Relaxed structures from a DFT study of interstitial H near the interface of amorphous Al2O3 on amorphous In3GaZn2O8

They can include metastable forms and reference structures, such as a clean host or a free molecule. Learned potentials proposed many of the starting structures, and made any amorphous part.

A periodic cell (Al104Ga20HIn60O316Zn40, charge +1), relaxed in HSE06:
541
Lattice="11 11 0 -11 11 0 0 0 26.1985" pbc="T T T"
O -3.459 9.477 0.219
O 0.33 10.113 0.219
O 0.325 21.027 0.196
In -2.74 3.489 0.313
O 7.534 9.427 0.257
In -2.763 14.503 0.402
O 5.51 7.15 0.623
O -5.434 7.157 0.603
In 2.578 14.754 0.649
In 2.581 3.669 0.68
Zn -4.131 11.226 0.749
Zn -7.403 11.279 0.734
Zn 6.911 11.179 0.825
Zn 3.58 11.344 0.756
O -1.93 5.2 1.046
Ga -5.245 5.274 1.042
O -1.73 16.143 0.987
Ga -5.272 16.262 1.038
In -0.183 6.25 1.104
In 3.458 7.458 1.136
In -1.627 9.227 1.091
O -5.025 14.18 1.148
O 5.992 14.15 1.132
In 3.494 18.453 1.107
O 1.328 18.699 1.147
In -1.604 20.07 1.082
O 1.311 7.753 1.154
O 3.831 5.211 1.392
O 3.881 16.21 1.409
In 0.119 17 1.423
Zn 0.057 2.267 1.554
Zn 0.061 13.396 1.632
O -1.808 2.275 1.673
O -7.71 9.631 1.729
O 3.281 9.664 1.744
O -1.809 13.243 1.707
O -7.615 12.949 1.836
O 3.291 13.027 1.899
Zn -9.654 9.702 1.957
Zn 1.347 9.765 1.97
O 1.056 14.957 2.279
O -1.586 7.554 2.36
O -5.094 11.083 2.425
O -1.537 18.46 2.4
O 1.329 3.434 2.489
O 5.846 11.082 2.453
O -2.106 10.524 2.647
O 8.86 10.488 2.579
O -10.113 11.683 2.568
O 0.876 11.774 2.625
O -4.438 16.63 2.718
Zn -2.503 16.688 2.687
O -4.518 5.65 2.783
Zn -2.581 5.694 2.794
In -5.657 13.064 2.779
In 5.347 13.1 2.776
O 4.006 7.241 3.191
O -7.054 7.264 3.164
Zn 4.055 5.068 3.338
H 1.305 6.728 3.27
O 0.438 6.324 3.375
Ga -8.702 12.679 3.388
Zn 4.159 16.173 3.421
Zn -2.133 2.672 3.505
In 4.349 9.529 3.534
Ga 10.343 11.042 3.515
Ga 2.364 12.566 3.484
Zn -2.119 13.692 3.537
O 0.279 9.396 3.634
In -6.74 9.494 3.576
Ga -0.641 11.06 3.608
O 0.581 17.484 3.613
O 0.23 20.384 3.645
O 7.157 12.934 3.944
O -3.846 12.971 3.942
O -1.556 4.455 4.02
O -1.564 15.485 4.024
Ga -0.851 7.765 4.067
Ga -0.797 18.704 4.117
O 6.176 8.917 4.219
O -4.883 8.955 4.246
In -3.727 10.696 4.161
In 7.294 10.693 4.191
O -7.425 11.448 4.215
O -6.299 14.482 4.167
O 4.741 14.492 4.17
In 0.623 4.307 4.294
O 3.599 11.415 4.263
In 0.657 15.429 4.322
Zn 2.338 18.097 4.286
In 6.452 6.882 4.502
O -0.967 1.46 4.591
In -4.608 6.924 4.588
O -0.957 12.498 4.647
O 2.618 5.244 4.818
O 2.68 16.261 4.835
O -2.465 7.138 4.947
O 1.777 13.582 4.898
O 1.786 2.527 4.978
Zn 3.277 6.992 4.99
O -2.468 18.131 5.001
O -8.071 8.726 5.209
O 3.128 8.859 5.321
Zn 1.269 9.358 5.37
Zn 1.153 20.458 5.401
O -2.11 10.159 5.572
O 8.84 10.169 5.626
In -4.685 13.9 5.601
In 6.321 13.907 5.599
O -4.127 5.014 5.682
O -4.185 16.042 5.675
O -0.116 8.006 5.8
O -0.183 19.07 5.905
Zn -6.652 11.526 5.995
O -4.602 11.512 5.997
Zn 4.349 11.544 6.048
O 6.356 11.475 6.008
In -2.026 4.96 6.06
In -2.05 15.992 6.051
In 3.088 3.822 6.217
O 0.126 4.856 6.237
O 4.965 6.921 6.165
In 3.113 14.89 6.237
O -5.87 6.923 6.261
O 0.1 15.848 6.293
In -1.858 12.052 6.5
In 9.189 12.052 6.494
Zn 1.166 12.568 6.527
Zn 1.191 1.535 6.588
O -6.452 13.401 6.62
O 4.545 13.424 6.618
O -2.882 2.943 6.739
O -2.891 13.98 6.746
In -2.073 8.4 6.825
O 1.157 10.621 6.802
O -9.889 10.624 6.89
In -2.139 19.399 6.855
Zn 0.42 6.558 7.046
In -7.124 8.27 7.099
Zn 0.365 17.563 7.075
Zn -5.147 5.476 7.311
In 4.022 8.414 7.264
Zn -5.212 16.459 7.278
O -0.393 2.091 7.475
O -0.393 13.006 7.509
O -1.619 6.41 7.613
O -6.675 10.3 7.559
O -1.681 17.411 7.638
O 4.333 10.424 7.7
O 2.142 2.79 7.793
O 1.834 7.784 7.835
O 2.136 13.801 7.753
O -3.805 8.732 7.92
O 1.779 18.748 7.864
O 7.098 8.716 7.954
In -4.559 10.752 7.993
In 6.473 10.794 8.036
O 4.133 4.731 8.067
O 4.165 15.718 8.091
Ga 0.959 9.485 8.202
Ga 0.913 20.439 8.245
O -2.641 11.557 8.406
O 8.397 11.56 8.414
O -0.789 9.108 8.73
In -6.982 13.52 8.712
In 4.021 13.546 8.705
In -3.235 13.789 8.85
In 7.794 13.794 8.844
O -0.838 20.109 8.797
O -4.163 4.838 8.904
O -5.037 12.715 8.939
O 5.975 12.741 8.947
O -4.216 15.841 8.894
In 0.372 2.999 9.131
In 0.359 14.009 9.107
Zn -2.349 5.602 9.234
O -6.625 8.021 9.188
Zn -2.398 16.598 9.247
O 4.405 8.094 9.295
O -1.558 3.848 9.709
O -1.586 14.846 9.707
Zn 2.259 7.542 9.808
In -4.441 8.127 9.811
O -9.167 9.624 9.839
O 1.853 9.68 9.812
In -7.023 10.071 9.846
Zn 2.257 18.5 9.817
In 6.581 8.18 9.933
In 3.99 10.174 9.949
In 4.801 5.218 10.041
O -7.682 12.023 9.976
O 3.271 12.12 10.037
In 4.799 16.229 10.048
O -4.906 10.147 10.138
O 6.119 10.209 10.205
In -1.77 11.119 10.22
In 9.27 11.106 10.229
O -0.085 1.278 10.314
Ga -0.861 8.075 10.311
O 1.798 3.792 10.394
O -2.502 7.208 10.38
O -0.144 12.322 10.351
O 1.785 14.767 10.391
O -2.513 18.197 10.42
Ga -0.862 19.051 10.361
O 0.518 6.942 10.616
O 0.509 17.907 10.642
Zn -9.429 11.431 10.666
Zn 1.5 11.447 10.673
O -6.413 14.271 10.71
O 4.611 14.288 10.718
Zn -5.067 12.661 10.941
O -3.053 12.702 10.901
O 7.979 12.703 10.893
O 3.193 6.345 11.029
Zn 5.973 12.719 10.956
O -5.009 6.54 11.113
O 5.99 6.508 11.142
O 3.194 17.328 11.058
O -1.167 9.53 11.496
Ga 2.965 13.789 11.55
O -1.177 20.517 11.532
Ga -8.043 13.852 11.583
In 1.397 5.366 11.839
In -1.809 3.009 11.894
In -1.793 13.98 11.893
In 1.403 16.324 11.856
O -7.286 9.541 12.015
O 3.726 9.552 12.037
Zn -3.166 6.444 12.139
Zn -3.156 17.405 12.17
In -6.531 7.494 12.294
In 4.469 7.486 12.291
O 2.078 12.335 12.316
O -8.9 12.376 12.303
O -0.161 4.011 12.41
O -0.177 15.015 12.451
O -3.086 4.573 12.595
O -3.057 15.55 12.64
O -4.798 8.551 12.746
O 6.221 8.556 12.704
O -5.659 12.224 12.703
O 5.35 12.238 12.7
O 2.895 4.183 12.844
Zn -5.504 10.337 12.829
Zn 5.532 10.352 12.818
O 2.886 15.114 12.837
O -0.981 1.428 13.302
Ga -1.095 8.986 13.292
O -0.985 12.419 13.315
Ga -1.094 19.979 13.319
O -2.324 7.611 13.489
O -2.322 18.594 13.515
Ga 0.838 1.466 13.597
Ga 0.835 12.457 13.619
O 0.608 8.404 13.732
In -8.546 9.451 13.666
In 2.452 9.457 13.668
O 0.609 19.4 13.752
O 0.86 5.703 13.98
O 3.4 7.534 14.005
O 0.878 16.685 14.014
O 3.398 18.536 14.013
Al -0.056 4.244 14.134
Ga -5.103 13.037 14.226
Ga 5.896 13.067 14.217
Al -0.048 15.231 14.178
Al -3.484 4.241 14.283
O -5.334 14.882 14.268
O 5.672 14.905 14.257
Al -3.497 15.212 14.312
Zn 3.838 4.484 14.393
Zn 3.832 15.483 14.372
O -3.299 13.418 14.477
O 7.706 13.436 14.451
In -3.887 8.518 14.609
In 7.107 8.506 14.598
O -9.644 10.983 14.562
O 1.339 10.963 14.574
O 0.924 2.913 14.733
O -4.657 10.468 14.697
O 6.351 10.453 14.689
O -1.589 9.946 14.819
O 9.416 9.955 14.833
O 0.936 13.895 14.754
Al 0.727 7.105 14.942
O -1.577 4.525 14.981
Al 0.736 18.101 14.958
O -1.55 15.488 15.086
In -1.858 12.09 15.222
In 9.134 12.102 15.209
O -3.733 5.717 15.362
O -3.726 16.697 15.378
O -7.952 9.391 15.733
O 3.047 9.376 15.73
O 4.037 5.775 15.925
Al -2.036 5.965 15.943
O -0.816 7.264 15.852
Al -7.374 7.639 15.862
Al 3.622 7.629 15.855
O 5.61 7.681 15.95
O -5.76 12.578 15.946
O 5.253 12.582 15.933
O 4.041 16.775 15.912
O -0.808 18.269 15.867
O -5.391 7.686 15.965
Al -2.037 16.979 15.974
O 1.9 6.872 16.207
O 1.911 17.887 16.222
O 2.997 3.538 16.286
Al -1.249 8.971 16.297
Al -9.188 10.546 16.271
Al 1.812 10.528 16.271
Al -4.857 11.073 16.314
Al 6.145 11.07 16.3
O 3.009 14.535 16.291
Al -1.245 19.977 16.311
Al -5.241 5.862 16.404
Al 5.755 5.86 16.408
Al 1.199 2.661 16.49
Al 1.227 13.652 16.517
O -2.936 8.494 16.626
O 8.066 8.484 16.622
O -0.635 2.091 16.682
Al 2.363 5.198 16.716
O -0.613 13.072 16.694
Al 2.375 16.202 16.702
O -3.174 11.417 16.795
O 7.822 11.425 16.794
O 0.273 9.724 16.934
O 2.053 12.145 16.88
O -8.978 12.167 16.896
O 0.277 20.739 16.939
Al -6.469 13.882 16.961
Al 4.541 13.881 16.957
O 0.646 15.331 17.04
O 0.634 4.317 17.072
O -5.275 15.192 17.236
O 5.734 15.193 17.235
Al -1.232 3.583 17.447
O -5.514 9.857 17.41
O 5.489 9.854 17.398
Al -1.224 14.606 17.371
O -2.116 5.161 17.517
Al -4.475 8.286 17.499
Al 6.528 8.282 17.493
O -2.112 16.189 17.559
O -2.96 13.91 17.818
O -7.168 7.768 17.869
O 3.834 7.756 17.868
O 8.031 13.9 17.869
O -4.378 6.418 17.979
O -4.39 17.421 17.969
Al -3.736 4.482 18.124
Al -3.741 15.474 18.115
O -8.427 10.288 18.222
O 2.577 10.263 18.216
Al -6.937 9.421 18.342
Al 4.072 9.411 18.336
Al -3.091 12.258 18.34
Al 7.905 12.24 18.355
O 4.197 13.037 18.446
O 2.523 5.317 18.468
O -6.813 13.059 18.459
O 2.534 16.321 18.455
Al 0.816 9.627 18.668
Al 2.531 12.141 18.702
Al -8.47 12.163 18.718
Al 0.819 20.642 18.677
O 1.425 13.591 18.79
O 1.408 2.587 18.857
Al 2.688 6.977 18.957
Al 2.687 17.981 18.952
Al 1.086 4.385 19.107
Al 1.085 15.392 19.071
O -0.824 3.509 19.237
O 1.304 8.009 19.158
O 6.797 8.558 19.249
O -4.543 11.645 19.158
O 6.458 11.618 19.176
O -0.801 14.52 19.171
O 1.314 19.028 19.176
O -4.195 8.565 19.253
O -0.86 9.11 19.284
O -0.867 20.108 19.265
O -1.678 11.911 19.353
O 9.31 11.902 19.383
O 0.027 16.782 19.447
O 0.013 5.761 19.496
O 0.777 11.226 19.543
Al -0.123 12.877 19.514
Al -0.128 1.865 19.578
O -10.245 11.216 19.59
Al -3.798 6.842 19.704
Al -3.808 17.826 19.694
O -3.512 4.773 19.888
Al -0.35 7.459 19.929
Al 5.054 12.562 19.949
O -3.521 15.773 19.87
Al -1.581 16.068 19.937
Al -0.354 18.462 19.913
Al -1.583 5.06 20.03
Al -5.939 12.583 19.965
O -2.096 17.836 20.039
O -2.092 6.832 20.076
O -6.493 9.395 20.136
O 4.508 9.392 20.135
Al -1.539 10.385 20.25
Al -4.646 10.033 20.278
Al 6.358 10.014 20.284
Al 9.464 10.364 20.261
O -7.665 11.917 20.396
O 3.344 11.899 20.393
O 3.417 17.805 20.547
O 3.403 6.807 20.557
O 1.807 4.341 20.929
O -5.081 6.432 20.887
O 5.903 6.417 20.871
O 5.882 13.877 20.941
O 1.818 15.334 20.897
O -3.049 10.251 21.05
O -5.107 13.871 20.968
O 7.952 10.209 21.071
O 0.407 1.913 21.317
Al -6.195 7.807 21.294
Al 4.792 7.79 21.287
O 0.432 12.927 21.253
Al -4.884 15.665 21.319
Al 6.106 15.682 21.317
Al 0.935 11.218 21.433
O -5.452 11.408 21.376
O 5.558 11.401 21.397
Al -7.227 10.525 21.464
Al 3.77 10.501 21.475
Al -10.079 11.193 21.487
O 0.156 7.455 21.632
O -8.934 9.842 21.559
O 2.055 9.855 21.554
O -1.181 15.658 21.619
Al 2.924 16.515 21.634
O 0.133 18.446 21.628
O -1.21 4.647 21.724
Al 2.921 5.524 21.657
O -0.609 10.444 21.723
O 10.384 10.388 21.743
O -4.858 8.838 21.958
O 6.123 8.806 21.956
Al 1.355 3.113 22.107
Al 1.348 14.118 22.08
O 4.332 4.591 22.215
O 4.341 15.592 22.211
Al -4.514 12.715 22.302
Al 6.433 12.746 22.255
Al 1.677 8.184 22.398
Al 1.694 19.155 22.387
Al 0.089 16.763 22.51
Al 0.121 5.787 22.578
O -7.399 8.26 22.591
O 3.599 8.3 22.587
Al 7.536 9.514 22.631
Al -3.47 9.623 22.636
O 8.118 13.19 22.726
O -2.855 13.322 22.688
O -3.843 4.808 22.831
O 1.893 6.344 22.83
O -3.84 15.874 22.829
O 1.862 17.303 22.797
Al -2.261 3.941 22.959
O -8.258 13.401 23.002
O 2.741 13.427 22.994
Al -2.192 15.126 22.977
O -7.043 10.918 23.277
O 3.955 10.923 23.286
O 0.61 15.05 23.333
O 0.682 4.077 23.376
Al -0.567 10.061 23.418
O -10.015 11.403 23.433
O 0.979 11.453 23.421
O -2.055 19.819 23.438
Al -0.588 20.909 23.413
O -2.047 8.97 23.471
O -4.002 11.112 23.547
Al -6.892 14.402 23.511
Al 4.117 14.41 23.516
O 7.023 10.977 23.622
O -5.442 13.407 23.686
O 5.554 13.371 23.68
O -1.214 16.854 23.767
O -1.018 6.042 23.872
O 0.713 8.859 23.876
Al -8.378 11.847 23.871
Al 2.621 11.87 23.858
O 0.732 19.778 23.864
O -5.991 6.437 24.08
O 4.954 6.424 24.095
Al -4.452 5.75 24.235
Al -6.881 7.888 24.215
Al 4.086 7.885 24.214
Al 8.346 12.191 24.219
Al -4.503 16.745 24.235
Al -5.612 10.793 24.314
Al 5.364 10.759 24.348
Al -2.474 12.547 24.256
Al -1.763 7.464 24.403
Al -1.8 18.333 24.434
O 9.775 11.211 24.539
O -1.689 3.498 24.603
O -1.192 11.357 24.57
O -1.679 14.356 24.603
O -3.449 7.118 24.816
O -5.641 9.093 24.804
O 5.329 9.069 24.825
O -3.497 18.087 24.855
Al 0.037 3.817 24.967
Al 0.05 14.853 24.97
Al 0.493 0.539 25.306
Al 0.507 11.634 25.344
O -7.034 14.381 25.296
O 3.983 14.362 25.295
O 2.779 8.054 25.367
O 2.799 19.017 25.355
O -8.687 11.576 25.539
O 2.322 11.598 25.53
O -4.444 4.594 25.574
Al 1.016 8.499 25.629
O 7.435 12.728 25.637
O -3.571 12.794 25.641
Al -5.346 13.585 25.584
Al 5.654 13.556 25.595
O -4.447 15.598 25.58
Al 0.995 19.377 25.629
O 0.382 2.252 25.797
O -0.78 7.846 25.842
Al -4.474 8.2 25.8
Al 6.493 8.182 25.829
O -5.833 11.747 25.798
O 5.163 11.729 25.824
O -0.774 18.749 25.792
O 0.448 13.337 25.867
O 1.02 15.937 25.973
O 0.896 4.816 26.164
